Relaxed point defects in V2ReC (P63/mmc)

Each is one defect in a periodic cell, named by the atoms that it adds and removes. Nearby atoms may have rearranged, and its site needn't be the most stable one. Unless it was free, the lattice is the bulk crystal's, which may come from another functional.

One C vacancy (C23Re24V48), relaxed in r2SCAN:
95
Lattice="-8.5123 -4.9146 0 8.5123 -4.9146 0 0 0 13.3017" pbc="T T T"
C -1.406 -7.394 0
C 1.406 -7.394 0
C -5.701 -4.915 0
C -2.837 -4.915 0
C 0 -4.915 0
C 2.837 -4.915 0
C 5.701 -4.915 0
C -4.256 -2.457 0
C 4.256 -2.457 0
C -1.406 -2.435 0
C 1.406 -2.435 0
V 0 -6.578 1.137
V -2.816 -1.626 1.137
V 2.816 -1.626 1.137
V -2.848 -6.544 1.155
V 2.848 -6.544 1.155
V -4.243 -4.091 1.155
V -1.421 -4.109 1.155
V 1.421 -4.109 1.155
V 4.243 -4.091 1.155
V -7.046 -4.068 1.252
V 7.046 -4.068 1.252
V 0 -1.694 1.252
Re 0 -8.182 3.345
Re -1.437 -5.761 3.322
Re 1.437 -5.761 3.322
Re -4.271 -5.705 3.322
Re 4.271 -5.705 3.322
Re -5.677 -3.278 3.29
Re -2.805 -3.278 3.322
Re 0 -3.274 3.29
Re 2.805 -3.278 3.322
Re 5.677 -3.278 3.29
Re -1.427 -0.824 3.345
Re 1.427 -0.824 3.345
V -2.837 -6.553 5.489
V 0 -6.552 5.492
V 2.837 -6.553 5.489
V -7.092 -4.095 5.487
V -4.257 -4.096 5.489
V -1.419 -4.095 5.489
V 1.419 -4.095 5.489
V 4.257 -4.096 5.489
V 7.092 -4.095 5.487
V -2.838 -1.638 5.492
V 0 -1.64 5.487
V 2.838 -1.638 5.492
C -1.42 -7.37 6.651
C 1.42 -7.37 6.651
C -5.672 -4.915 6.651
C -2.837 -4.915 6.651
C 0 -4.915 6.651
C 2.837 -4.915 6.651
C 5.672 -4.915 6.651
C -4.256 -2.457 6.651
C -1.42 -2.459 6.651
C 1.42 -2.459 6.651
C 4.256 -2.457 6.651
C 0 0 6.651
V 0 -8.189 7.815
V -4.257 -5.733 7.813
V -1.419 -5.735 7.813
V 1.419 -5.735 7.813
V 4.257 -5.733 7.813
V -5.674 -3.276 7.81
V -2.837 -3.276 7.813
V 0 -3.277 7.81
V 2.837 -3.276 7.813
V 5.674 -3.276 7.81
V -1.42 -0.82 7.815
V 1.42 -0.82 7.815
Re -2.805 -6.551 9.98
Re 0 -6.555 10.012
Re 2.805 -6.551 9.98
Re -7.086 -4.091 9.957
Re -4.271 -4.125 9.98
Re -1.437 -4.068 9.98
Re 1.437 -4.068 9.98
Re 4.271 -4.125 9.98
Re 7.086 -4.091 9.957
Re -2.835 -1.637 10.012
Re 0 -1.647 9.957
Re 2.835 -1.637 10.012
V 0 -8.136 12.05
V -1.467 -0.847 12.05
V 1.467 -0.847 12.05
V -4.243 -5.738 12.147
V -1.421 -5.72 12.147
V 1.421 -5.72 12.147
V 4.243 -5.738 12.147
V -2.848 -3.285 12.147
V 2.848 -3.285 12.147
V -5.696 -3.289 12.165
V 0 -3.251 12.165
V 5.696 -3.289 12.165
